Relaxed structures from a DFT study of interstitial H in amorphous InGaZnO4 of low density (4.75 g/cm³)

They can include metastable forms and reference structures, such as a clean host or a free molecule. Learned potentials proposed many of the starting structures, and made any amorphous part.

A periodic cell (Ga24HIn24O96Zn24, charge +1), relaxed in HSE06:
169
Lattice="13.7357 0 0 0 13.7357 0 0 0 13.7357" pbc="T T T"
Ga 9.736 1.853 0.096
O 13.092 3.222 0.081
O 4.663 4.97 0.103
O 9.22 9.599 0.115
O 7.923 1.241 0.231
Ga 9.309 5.056 0.183
Ga 13.136 11.684 0.192
O 6.608 7.456 0.298
O 9.126 12.464 0.273
Ga 6.287 5.684 0.539
Zn 2.72 9.403 0.512
O 10.201 3.529 0.778
Zn 5.174 8.48 0.824
O 6.412 11.904 0.774
O 11.976 12.909 0.883
In 1.373 3.329 1.017
O 1.841 5.448 1.041
Zn 8.32 8.089 0.968
O 1.01 11.579 1.035
In 4.248 1.884 1.119
O 9.165 6.399 1.417
O 0.995 8.889 1.357
O 3.998 13.528 1.419
Ga 11.999 3.836 1.475
In 8.36 10.977 1.492
Zn 2.038 13.233 1.547
O 0.622 0.932 1.57
O 11.754 5.647 1.736
In 0.104 6.343 1.668
O 4.155 9.582 1.935
O 9.897 1.037 1.976
Zn 7.89 0.883 2.207
Ga 10.75 13.204 2.255
O 2.803 2.754 2.377
O 0.082 4.158 2.437
O 6.388 5.422 2.376
O 7.773 9.288 2.487
Zn 5.5 12.343 2.543
Ga 10.328 6.105 2.818
O 5.353 2.666 2.878
O 8.155 2.743 2.851
In 0.905 10.467 2.875
O 9.804 11.747 2.862
O 11.653 2.83 3.006
Ga 6.764 3.809 3.151
O 6.653 13.698 3.24
Zn 3.771 3.974 3.334
Zn 0.079 0.138 3.363
Ga 9.873 2.752 3.459
O 13.693 7.062 3.525
O 1.514 12.547 3.477
O 12.735 10.157 3.608
O 11.983 13.166 3.672
O 10.497 7.614 3.823
Ga 4.048 9.646 3.751
O 9.745 4.715 3.943
Zn 12.321 8.342 3.912
In 5.91 6.611 4.045
Zn 8.707 8.682 4.009
O 4.606 11.412 3.992
In 13.335 3.226 4.152
Zn 5.567 1.111 4.258
O 4.224 5.391 4.354
O 2.262 9.908 4.385
In 11.12 11.168 4.362
O 7.814 7.028 4.631
O 4.625 8.128 4.608
O 10.001 1.656 4.949
O 6.861 4.522 4.918
In 3.036 12.424 4.913
O 3.785 0.617 4.96
O 13.575 1.364 4.979
Zn 11.581 0.534 5.195
Ga 8.567 5.389 5.228
Ga 0.018 6.478 5.263
O 9.803 9.716 5.353
Zn 3.444 6.689 5.502
O 13.443 4.671 5.556
O 1.613 7.04 5.886
O 12.498 7.673 5.889
O 5.703 1.957 6.075
In 10.515 7.875 6.2
O 11.142 12.005 6.214
Zn 1.879 9.836 6.301
Ga 3.845 1.554 6.527
Ga 6.638 3.46 6.471
O 9.476 6.176 6.629
O 8.476 3.684 6.724
O 2.568 11.599 6.725
Zn 0.352 0.921 6.839
In 9.752 2.086 6.925
O 11.483 0.833 7.173
Zn 10.026 10.678 7.175
Zn 13.032 3.99 7.29
O 2.366 0.659 7.388
O 3.738 6.357 7.472
O 3.448 2.981 7.578
O 13.617 12.907 7.629
O 11.166 3.579 7.663
Ga 11.799 12.822 7.791
In 1.884 7.109 7.933
O 1.417 9.098 7.948
O 6.122 4.242 8.017
O 10.129 8.936 7.99
O 0.033 2.383 8.204
In 9.699 4.957 8.246
O 0.183 5.512 8.302
In 1.78 12.524 8.414
In 4.131 4.702 8.569
H 0.914 4.922 8.714
O 10.438 11.87 8.697
O 9.557 1.654 8.978
In 2.068 2.186 8.998
In 11.746 1.989 9.12
O 11.005 6.21 9.361
O 2.138 4.369 9.468
Ga 6.774 3.868 9.722
Ga 12.806 6.162 9.705
In 10.891 8.316 9.709
O 8.492 4.501 9.838
O 12.947 8.022 9.761
O 11.844 13.72 9.903
O 1.57 0.325 9.999
O 1.911 7.246 10.018
In 0.969 9.167 10.027
O 1.585 11.183 9.994
O 6.811 2.062 10.29
Ga 10.321 12.631 10.331
O 5.194 4.498 10.45
Ga 8.584 1.51 10.506
O 11.634 3.353 10.612
Zn 13.548 0.018 10.766
O 3.525 2.018 10.774
Ga 1.664 5.62 10.796
O 13.598 5.326 11.139
O 8.842 13.491 11.091
Zn 5.286 1.16 11.204
Zn 9.947 4.114 11.178
O 10.806 8.437 11.721
O 10.748 11.488 11.731
Zn 13.061 3.512 11.843
Ga 2.214 1.212 11.894
O 0.364 1.699 11.881
O 8.977 2.569 12.011
In 1.787 11.576 12.023
O 5.781 13.207 11.96
In 4.132 3.721 12.094
O 0.84 9.621 12.109
O 2.675 5.184 12.17
O 10.252 5.523 12.447
O 13.647 12.704 12.459
O 2.742 13.36 12.614
Zn 11.523 6.84 12.68
Ga 10.605 9.934 12.752
In 7.552 13.142 12.945
O 11.141 1.056 12.954
O 5.37 2.25 13.041
Zn 7.208 2.808 12.993
O 3.411 10.735 13.016
Zn 10.687 12.931 13.028
O 2.685 2.445 13.351
In 4.535 12.363 13.411
O 7.567 4.606 13.538
Ga 13.703 8.896 13.538
O 13.117 7.191 13.582
O 3.602 7.788 13.628
In 13.1 0.979 13.655
Ga 3.162 6.087 13.71
O 12.249 10.09 13.726

A periodic cell (Ga24HIn24O96Zn24, charge +1), relaxed in r2SCAN:
169
Lattice="13.7357 0 0 0 13.7357 0 0 0 13.7357" pbc="T T T"
Ga 3.103 6.006 0.02
O 13.009 3.182 0.108
O 4.64 4.916 0.133
O 9.139 9.64 0.12
Ga 13.148 11.64 0.134
O 7.962 1.296 0.194
Ga 9.326 5.068 0.172
O 6.528 7.449 0.3
O 9.15 12.513 0.362
Ga 6.262 5.66 0.532
Zn 2.678 9.393 0.458
O 10.188 3.509 0.796
O 6.426 11.934 0.777
O 11.988 12.865 0.835
Zn 8.223 8.13 0.933
Zn 5.103 8.454 0.876
O 1.043 11.546 0.955
In 4.27 1.907 1.1
In 1.316 3.21 1.075
O 1.828 5.338 1.146
O 9.171 6.49 1.32
O 0.96 8.828 1.362
Zn 2.061 13.239 1.444
O 4.037 13.53 1.432
O 0.619 0.921 1.536
In 8.287 10.989 1.524
Ga 11.947 3.849 1.557
In 0.129 6.369 1.639
O 11.762 5.695 1.669
O 4.106 9.645 1.903
O 9.948 0.944 1.985
Zn 7.774 0.923 2.078
Ga 10.742 13.049 2.195
O 2.817 2.705 2.416
O 6.51 5.424 2.363
O 13.692 3.99 2.478
O 7.665 9.284 2.499
Zn 5.463 12.374 2.547
Ga 10.399 6.425 2.666
O 5.41 2.689 2.846
In 0.966 10.478 2.83
O 9.806 11.633 2.879
O 8.21 2.692 2.985
Ga 6.827 3.816 3.176
O 6.678 13.702 3.206
Zn 0.091 0.097 3.331
O 11.376 3.179 3.313
Zn 3.764 3.992 3.294
Ga 9.882 2.127 3.416
O 1.557 12.556 3.4
O 13.617 6.936 3.541
O 12.819 10.183 3.621
O 12.001 13.108 3.603
O 10.526 7.919 3.663
Ga 4.062 9.667 3.733
Zn 12.431 8.373 3.921
H 10.441 4.41 3.962
O 9.798 5.158 3.959
In 5.923 6.662 3.975
Zn 8.694 8.791 4.007
O 4.642 11.42 3.996
Zn 5.593 1.125 4.225
In 13.28 3.166 4.277
O 4.225 5.439 4.257
O 2.285 9.931 4.374
In 11.162 11.113 4.375
O 7.809 7.139 4.643
O 4.628 8.148 4.583
O 3.834 0.58 4.946
O 6.884 4.596 4.923
In 3.024 12.391 4.914
O 9.967 1.282 5.02
O 13.554 1.259 4.985
Zn 11.622 0.243 5.306
Ga 8.516 5.532 5.298
Ga 0.029 6.451 5.318
O 9.77 9.786 5.418
Zn 3.426 6.693 5.457
O 13.562 4.635 5.623
O 1.617 7.185 5.807
O 12.482 7.689 5.844
O 5.754 1.976 6.016
In 10.527 7.949 6.245
O 11.247 12.065 6.21
Zn 1.879 9.711 6.287
Ga 6.705 3.459 6.45
Ga 3.883 1.529 6.504
O 8.568 3.696 6.634
O 9.444 6.271 6.694
O 2.561 11.512 6.706
Zn 0.379 0.901 6.862
In 9.84 2.079 6.908
O 11.578 0.84 7.229
Zn 10.032 10.747 7.181
O 2.396 0.619 7.379
O 3.677 6.286 7.394
Zn 13.243 4.082 7.465
O 3.522 2.94 7.566
O 11.267 3.59 7.629
O 13.662 12.89 7.685
In 1.786 6.978 7.914
O 1.398 9.025 7.949
Ga 11.851 12.834 7.897
O 6.185 4.246 7.995
O 10.188 9.013 8.026
O 0.105 2.363 8.236
In 9.794 4.955 8.232
O 0.031 5.785 8.154
In 1.843 12.473 8.408
In 4.167 4.695 8.554
O 10.39 11.915 8.681
O 9.602 1.649 8.963
In 2.137 2.173 9.016
In 11.816 2.001 9.116
O 10.981 6.224 9.442
O 2.334 4.253 9.586
Ga 6.809 3.867 9.712
Ga 12.832 6.217 9.651
O 8.534 4.481 9.798
In 10.878 8.338 9.767
O 12.929 8.071 9.935
O 11.866 13.669 9.896
O 1.634 0.278 10.04
O 1.952 7.189 10.023
In 1.032 9.113 10.029
O 1.655 11.139 9.993
O 6.837 2.054 10.283
Ga 10.313 12.624 10.345
Ga 8.613 1.524 10.473
O 5.254 4.506 10.461
Zn 13.587 0.011 10.72
O 11.626 3.282 10.663
Ga 1.651 5.536 10.73
O 3.575 1.948 10.8
Zn 9.983 4.162 11.113
O 13.576 5.287 11.085
O 8.855 13.512 11.113
Zn 5.326 1.15 11.214
O 10.693 11.441 11.728
O 10.715 8.379 11.788
Ga 2.225 1.183 11.907
O 0.371 1.701 11.86
Zn 13.071 3.533 11.867
O 8.983 2.616 11.972
In 4.087 3.721 12.04
In 1.805 11.57 12.014
O 5.797 13.194 11.965
O 0.885 9.615 12.131
O 2.591 5.147 12.21
O 10.3 5.48 12.444
O 13.624 12.687 12.411
Zn 11.593 6.784 12.602
O 2.692 13.35 12.74
Ga 10.565 9.894 12.785
O 11.12 1.008 12.893
Zn 7.189 2.852 12.918
In 7.579 13.143 12.95
O 5.383 2.259 13.013
O 3.452 10.693 12.976
Zn 10.677 12.888 13.009
O 2.677 2.421 13.366
In 4.548 12.338 13.421
O 7.58 4.622 13.52
O 13.182 7.138 13.502
Ga 13.7 8.864 13.506
In 13.084 0.954 13.605
Ga 9.749 1.927 13.658
O 3.527 7.719 13.723
O 12.234 10.048 13.716

A periodic cell (Ga24HIn24O96Zn24, charge +1), relaxed in HSE06:
169
Lattice="13.7357 0 0 0 13.7357 0 0 0 13.7357" pbc="T T T"
O 13.02 3.176 0.113
O 4.63 4.938 0.118
O 9.145 9.646 0.1
Ga 13.171 11.649 0.148
O 7.984 1.285 0.183
Ga 9.315 5.056 0.169
O 6.527 7.44 0.291
O 9.136 12.507 0.353
Ga 6.254 5.659 0.536
Zn 2.663 9.399 0.47
O 10.197 3.504 0.778
Zn 5.077 8.446 0.809
O 6.426 11.929 0.762
O 11.996 12.863 0.844
Zn 8.22 8.134 0.916
O 1.037 11.54 1.012
In 4.253 1.901 1.096
In 1.318 3.227 1.076
O 1.783 5.356 1.098
O 9.177 6.486 1.301
O 0.934 8.837 1.359
O 4.026 13.532 1.407
In 8.309 10.984 1.51
Zn 2.061 13.221 1.509
O 0.618 0.902 1.552
Ga 11.955 3.847 1.555
In 0.118 6.408 1.623
O 11.773 5.688 1.67
O 4.094 9.598 1.906
O 9.943 0.918 2.028
Zn 7.809 0.91 2.08
Ga 10.767 13.043 2.217
O 2.827 2.729 2.395
O 6.481 5.419 2.37
O 13.69 3.953 2.483
O 7.69 9.298 2.483
Zn 5.477 12.368 2.534
Ga 10.401 6.426 2.645
O 5.413 2.682 2.848
In 0.954 10.468 2.865
O 9.832 11.616 2.871
O 8.216 2.698 2.974
Ga 6.829 3.811 3.174
O 6.681 13.701 3.195
O 11.359 3.191 3.309
Zn 3.796 3.973 3.315
Zn 0.099 0.094 3.363
Ga 9.878 2.127 3.427
O 1.565 12.548 3.446
O 13.615 6.937 3.529
O 10.518 7.93 3.613
O 12.008 13.094 3.625
Ga 4.057 9.649 3.727
O 12.826 10.176 3.675
H 10.431 4.416 3.936
Zn 12.408 8.359 3.925
O 9.806 5.176 3.954
In 5.916 6.647 3.991
Zn 8.696 8.783 4.002
O 4.636 11.405 3.978
Zn 5.618 1.117 4.242
In 13.251 3.165 4.276
O 4.247 5.415 4.299
O 2.288 9.921 4.384
In 11.161 11.106 4.387
O 7.792 7.138 4.645
O 4.63 8.135 4.579
O 6.913 4.58 4.922
In 3.056 12.387 4.922
O 3.861 0.566 4.971
O 9.967 1.31 5.041
O 13.539 1.275 4.99
Zn 11.601 0.241 5.315
Ga 8.522 5.545 5.287
Ga 0.016 6.433 5.301
O 9.783 9.769 5.426
Zn 3.435 6.679 5.481
O 13.519 4.625 5.614
O 1.609 7.112 5.813
O 12.451 7.651 5.832
O 5.772 1.973 6.033
O 11.222 12.067 6.212
In 10.527 7.957 6.281
Zn 1.901 9.757 6.314
Ga 3.899 1.523 6.519
Ga 6.718 3.459 6.457
O 8.573 3.693 6.655
O 9.444 6.276 6.689
O 2.589 11.545 6.721
Zn 0.368 0.91 6.871
In 9.842 2.087 6.927
O 11.576 0.844 7.24
Zn 10.008 10.756 7.192
O 2.396 0.634 7.38
O 3.681 6.297 7.426
Zn 13.231 4.09 7.467
O 3.539 2.932 7.577
O 11.253 3.593 7.654
O 13.658 12.88 7.669
In 1.782 6.972 7.909
O 1.405 9.012 7.943
Ga 11.851 12.837 7.894
O 6.183 4.247 7.993
O 10.178 9.019 8.043
O 0.098 2.37 8.242
In 9.79 4.969 8.225
O 0.036 5.784 8.164
In 1.836 12.498 8.409
In 4.171 4.693 8.553
O 10.4 11.923 8.687
O 9.601 1.636 8.963
In 2.134 2.181 9.006
In 11.812 2.002 9.121
O 10.99 6.235 9.426
O 2.337 4.252 9.563
Ga 6.811 3.875 9.705
Ga 12.841 6.231 9.652
O 8.536 4.486 9.783
In 10.882 8.335 9.764
O 12.926 8.086 9.922
O 11.873 13.678 9.898
O 1.621 0.297 10.015
O 1.931 7.189 10.014
In 1.036 9.114 10.017
O 1.665 11.138 9.973
O 6.836 2.061 10.274
Ga 10.319 12.639 10.344
Ga 8.603 1.52 10.463
O 5.255 4.501 10.457
Zn 13.589 0.01 10.744
O 11.621 3.262 10.673
Ga 1.655 5.527 10.709
O 3.568 1.961 10.803
Zn 9.983 4.165 11.105
O 13.585 5.281 11.069
O 8.857 13.518 11.11
Zn 5.319 1.15 11.202
O 10.698 11.467 11.729
O 10.704 8.407 11.769
Ga 2.229 1.188 11.907
O 0.376 1.687 11.879
Zn 13.073 3.53 11.865
O 8.975 2.616 11.958
In 4.096 3.721 12.039
In 1.829 11.564 11.985
O 5.811 13.2 11.964
O 0.888 9.624 12.118
O 2.602 5.137 12.182
O 10.277 5.486 12.443
O 13.665 12.682 12.431
Zn 11.54 6.817 12.62
O 2.738 13.337 12.657
Ga 10.568 9.918 12.77
O 11.138 1.009 12.92
Zn 7.184 2.838 12.936
In 7.582 13.138 12.944
O 5.371 2.263 13.023
O 3.448 10.707 12.991
Zn 10.68 12.893 13.035
O 2.668 2.418 13.372
In 4.551 12.347 13.402
O 7.569 4.606 13.545
O 13.141 7.171 13.506
Ga 13.694 8.882 13.491
In 13.1 0.958 13.624
Ga 9.753 1.941 13.62
Ga 3.085 6.008 13.725
O 3.491 7.723 13.683
O 12.24 10.073 13.694

A periodic cell (Ga24HIn24O96Zn24, charge +1), relaxed in r2SCAN:
169
Lattice="13.7357 0 0 0 13.7357 0 0 0 13.7357" pbc="T T T"
O 13.1 3.226 0.013
O 4.658 4.991 0.013
Ga 9.717 1.855 0.068
Ga 9.292 5.047 0.079
O 12.259 10.079 0.089
O 7.906 1.259 0.236
O 9.172 9.625 0.233
Ga 13.135 11.695 0.201
O 6.592 7.483 0.332
O 9.138 12.487 0.373
Ga 6.273 5.692 0.495
Zn 2.7 9.408 0.481
O 10.178 3.531 0.76
Zn 5.129 8.464 0.843
O 6.419 11.889 0.807
O 11.977 12.909 0.923
In 1.384 3.304 0.995
O 1.055 11.598 0.963
In 4.272 1.897 1.1
O 1.944 5.418 1.141
Zn 8.281 8.104 1.063
O 9.127 6.378 1.337
Ga 12.015 3.807 1.417
O 0.997 8.889 1.399
O 4.032 13.529 1.437
O 0.623 0.953 1.536
Zn 2.059 13.286 1.45
O 11.759 5.634 1.577
In 8.316 10.999 1.605
In 0.163 6.299 1.668
O 4.126 9.606 1.922
O 9.892 1.043 2.003
Zn 7.868 0.885 2.192
O 6.384 5.413 2.331
Ga 10.741 13.197 2.295
O 2.796 2.719 2.387
O 0.065 4.147 2.396
O 7.807 9.273 2.626
Zn 5.473 12.362 2.557
Ga 10.313 5.982 2.659
In 0.986 10.535 2.839
O 5.349 2.663 2.864
O 8.15 2.74 2.852
O 11.675 2.812 2.963
O 9.802 11.743 2.953
Ga 6.755 3.809 3.13
O 6.672 13.683 3.246
Zn 0.092 0.146 3.325
Zn 3.726 3.994 3.305
Ga 9.891 2.677 3.396
O 1.547 12.58 3.423
O 13.652 6.933 3.551
O 10.62 7.566 3.597
O 12.797 10.232 3.603
Ga 4.067 9.648 3.75
O 12.004 13.156 3.697
O 9.792 4.71 3.91
Zn 12.575 8.429 3.86
In 5.919 6.601 4.022
O 4.632 11.409 4.003
In 13.347 3.22 4.145
Zn 5.571 1.115 4.232
Zn 8.724 8.685 4.168
O 4.188 5.413 4.314
H 10.971 7.211 4.442
O 2.285 9.934 4.389
In 11.15 11.154 4.421
O 7.864 6.996 4.58
O 4.638 8.128 4.605
O 3.802 0.593 4.941
O 10.039 1.644 4.927
O 6.847 4.553 4.886
In 3.027 12.399 4.923
O 13.604 1.342 4.965
Zn 11.641 0.559 5.2
Ga 8.603 5.365 5.216
Ga 0.007 6.413 5.331
Zn 3.387 6.711 5.46
O 9.907 9.578 5.472
O 13.556 4.603 5.592
O 12.291 7.551 5.693
O 1.566 7.207 5.814
O 5.723 1.964 6.035
Zn 1.881 9.745 6.304
O 11.149 11.965 6.278
Ga 6.637 3.478 6.438
Ga 3.855 1.546 6.5
O 8.499 3.73 6.649
O 9.49 6.202 6.623
In 10.588 7.91 6.713
O 2.555 11.537 6.724
Zn 0.386 0.925 6.83
In 9.783 2.119 6.899
O 11.493 0.831 7.164
Zn 10.003 10.725 7.25
O 2.376 0.637 7.376
Zn 13.191 4.085 7.438
O 3.648 6.323 7.404
O 3.47 2.973 7.539
O 11.224 3.603 7.648
O 13.623 12.925 7.649
Ga 11.805 12.84 7.843
In 1.76 7.005 7.918
O 1.347 9.052 7.944
O 6.143 4.254 7.996
O 13.697 5.84 8.062
O 0.062 2.371 8.215
In 9.723 4.946 8.242
O 9.998 9.084 8.275
In 1.797 12.498 8.411
In 4.128 4.711 8.546
O 10.403 11.924 8.736
O 9.559 1.672 8.96
In 2.1 2.196 8.999
In 11.775 1.993 9.087
O 10.94 6.386 9.231
O 2.264 4.289 9.55
Ga 12.78 6.293 9.568
Ga 6.774 3.858 9.712
O 8.497 4.492 9.831
O 12.869 8.148 9.864
O 11.854 13.706 9.907
O 1.613 0.293 10.02
O 1.881 7.219 10.022
In 10.813 8.393 9.977
In 0.982 9.155 10.036
O 1.595 11.174 10.01
O 6.818 2.047 10.278
O 5.214 4.516 10.44
Ga 10.339 12.623 10.398
Ga 8.592 1.496 10.491
O 11.607 3.3 10.62
Zn 13.571 0.027 10.726
Ga 1.59 5.558 10.717
O 3.565 1.966 10.768
O 13.494 5.353 11.02
Zn 9.943 4.071 11.142
O 8.853 13.49 11.131
Zn 5.312 1.153 11.224
O 0.373 1.716 11.826
Zn 13.078 3.539 11.777
O 10.719 11.432 11.792
Ga 2.224 1.19 11.875
O 8.967 2.562 12.008
In 4.073 3.735 12.029
O 10.796 8.358 11.976
In 1.769 11.584 12.044
O 5.79 13.197 11.982
O 0.835 9.636 12.141
O 2.521 5.14 12.195
O 10.293 5.498 12.375
O 13.591 12.724 12.448
Zn 11.657 6.686 12.734
O 2.689 13.366 12.719
O 11.116 1.028 12.944
Zn 7.186 2.812 12.95
Ga 10.594 9.916 12.91
O 5.363 2.267 13.011
O 3.429 10.713 12.987
In 7.567 13.126 12.981
Zn 10.684 12.902 13.075
O 2.693 2.428 13.332
O 7.546 4.627 13.446
In 4.541 12.343 13.429
In 13.097 0.982 13.602
O 13.254 7.141 13.557
O 3.571 7.791 13.607
Ga 13.714 8.889 13.563
Ga 3.13 6.082 13.668

A periodic cell (Ga24HIn24O96Zn24, charge +1), relaxed in HSE06:
169
Lattice="13.7357 0 0 0 13.7357 0 0 0 13.7357" pbc="T T T"
O 13.102 3.209 0.031
O 4.651 4.996 0.022
Ga 9.723 1.85 0.068
Ga 9.284 5.033 0.088
O 12.265 10.095 0.055
O 7.918 1.245 0.23
O 9.189 9.632 0.209
Ga 13.155 11.697 0.208
O 6.595 7.468 0.317
O 9.132 12.481 0.352
Ga 6.268 5.687 0.506
Zn 2.705 9.414 0.5
O 10.177 3.522 0.76
Zn 5.122 8.459 0.792
O 6.424 11.889 0.795
O 11.982 12.899 0.922
In 1.385 3.305 0.993
Zn 8.284 8.107 1.026
O 1.048 11.614 1.014
In 4.264 1.898 1.092
O 1.889 5.42 1.072
O 9.135 6.378 1.33
Ga 12.009 3.788 1.423
O 0.992 8.93 1.397
O 4.027 13.537 1.411
Zn 2.062 13.28 1.512
O 0.618 0.94 1.551
O 11.754 5.606 1.611
In 8.337 10.996 1.579
In 0.131 6.278 1.661
O 4.138 9.571 1.929
O 9.897 1.037 2.01
Zn 7.878 0.886 2.195
O 6.37 5.415 2.346
Ga 10.752 13.198 2.292
O 2.809 2.735 2.364
O 0.073 4.128 2.403
Zn 5.489 12.356 2.548
O 7.821 9.283 2.592
Ga 10.297 5.972 2.662
O 8.151 2.747 2.843
O 5.354 2.658 2.866
In 0.977 10.539 2.866
O 9.815 11.74 2.935
O 11.66 2.831 2.984
Ga 6.756 3.809 3.133
O 6.676 13.681 3.246
Zn 3.752 3.975 3.32
Zn 0.094 0.143 3.352
Ga 9.879 2.687 3.412
O 13.666 6.954 3.528
O 1.553 12.579 3.467
O 10.613 7.546 3.602
O 12.792 10.236 3.624
Ga 4.065 9.635 3.748
O 11.995 13.164 3.706
Zn 12.551 8.428 3.839
O 9.765 4.718 3.919
In 5.906 6.584 4.045
O 4.629 11.399 3.993
In 13.335 3.231 4.147
Zn 8.676 8.689 4.16
Zn 5.588 1.107 4.251
O 4.191 5.4 4.337
H 10.992 7.185 4.428
O 2.288 9.936 4.396
In 11.143 11.168 4.416
O 7.835 6.997 4.614
O 4.641 8.119 4.607
O 10.019 1.666 4.947
O 6.851 4.538 4.892
In 3.053 12.39 4.935
O 3.824 0.576 4.968
O 13.592 1.364 4.966
Zn 11.627 0.591 5.192
Ga 8.593 5.368 5.236
Ga 13.733 6.42 5.304
O 9.874 9.592 5.448
Zn 3.39 6.703 5.483
O 13.516 4.618 5.579
O 12.272 7.542 5.671
O 1.557 7.165 5.822
O 5.739 1.953 6.057
Zn 1.899 9.778 6.33
O 11.145 11.943 6.276
Ga 6.643 3.474 6.447
Ga 3.87 1.534 6.518
O 9.494 6.211 6.633
In 10.554 7.937 6.642
O 8.5 3.74 6.659
O 2.574 11.562 6.741
Zn 0.381 0.933 6.836
In 9.781 2.135 6.914
O 11.485 0.833 7.161
Zn 9.977 10.735 7.256
O 2.376 0.646 7.378
Zn 13.181 4.096 7.433
O 3.64 6.321 7.429
O 3.488 2.962 7.549
O 13.62 12.92 7.636
O 11.212 3.606 7.662
Ga 11.803 12.841 7.823
In 1.749 7.001 7.916
O 1.352 9.041 7.947
O 6.14 4.253 7.997
O 13.702 5.834 8.087
O 0.056 2.379 8.212
In 9.737 4.966 8.249
O 10.026 9.068 8.245
In 1.787 12.515 8.414
In 4.131 4.706 8.547
O 10.404 11.937 8.728
O 9.559 1.665 8.955
In 2.097 2.201 8.989
In 11.773 1.992 9.084
O 10.952 6.349 9.298
O 2.272 4.28 9.53
Ga 12.798 6.284 9.596
Ga 6.781 3.865 9.706
O 8.506 4.488 9.816
O 12.875 8.141 9.875
In 10.826 8.37 9.939
O 11.858 13.717 9.904
O 1.598 0.313 9.997
O 1.869 7.215 10.013
In 0.987 9.149 10.032
O 1.601 11.171 9.997
O 6.823 2.056 10.274
O 5.221 4.51 10.436
Ga 10.341 12.64 10.384
Ga 8.592 1.502 10.487
O 11.611 3.28 10.624
Zn 13.57 0.026 10.745
Ga 1.609 5.547 10.699
O 3.562 1.974 10.77
O 13.525 5.331 11.025
Zn 9.952 4.077 11.144
O 8.855 13.498 11.121
Zn 5.311 1.15 11.208
Zn 13.078 3.527 11.785
O 10.724 11.458 11.777
Ga 2.23 1.193 11.871
O 0.38 1.7 11.85
O 10.762 8.388 11.929
O 8.971 2.558 12.005
In 4.091 3.732 12.028
In 1.792 11.573 12.023
O 5.804 13.199 11.979
O 0.847 9.635 12.136
O 2.568 5.146 12.157
O 10.283 5.495 12.395
O 13.626 12.716 12.461
O 2.729 13.351 12.642
Zn 11.596 6.748 12.741
Ga 10.599 9.938 12.877
O 11.133 1.029 12.97
O 5.359 2.268 13.017
Zn 7.191 2.801 12.96
O 3.432 10.728 13.004
In 7.572 13.124 12.971
Zn 10.691 12.905 13.08
O 2.69 2.426 13.334
In 4.544 12.356 13.411
O 7.539 4.611 13.477
In 13.112 0.974 13.616
Ga 3.124 6.079 13.647
O 13.191 7.175 13.596
O 3.551 7.789 13.597
Ga 13.718 8.901 13.563
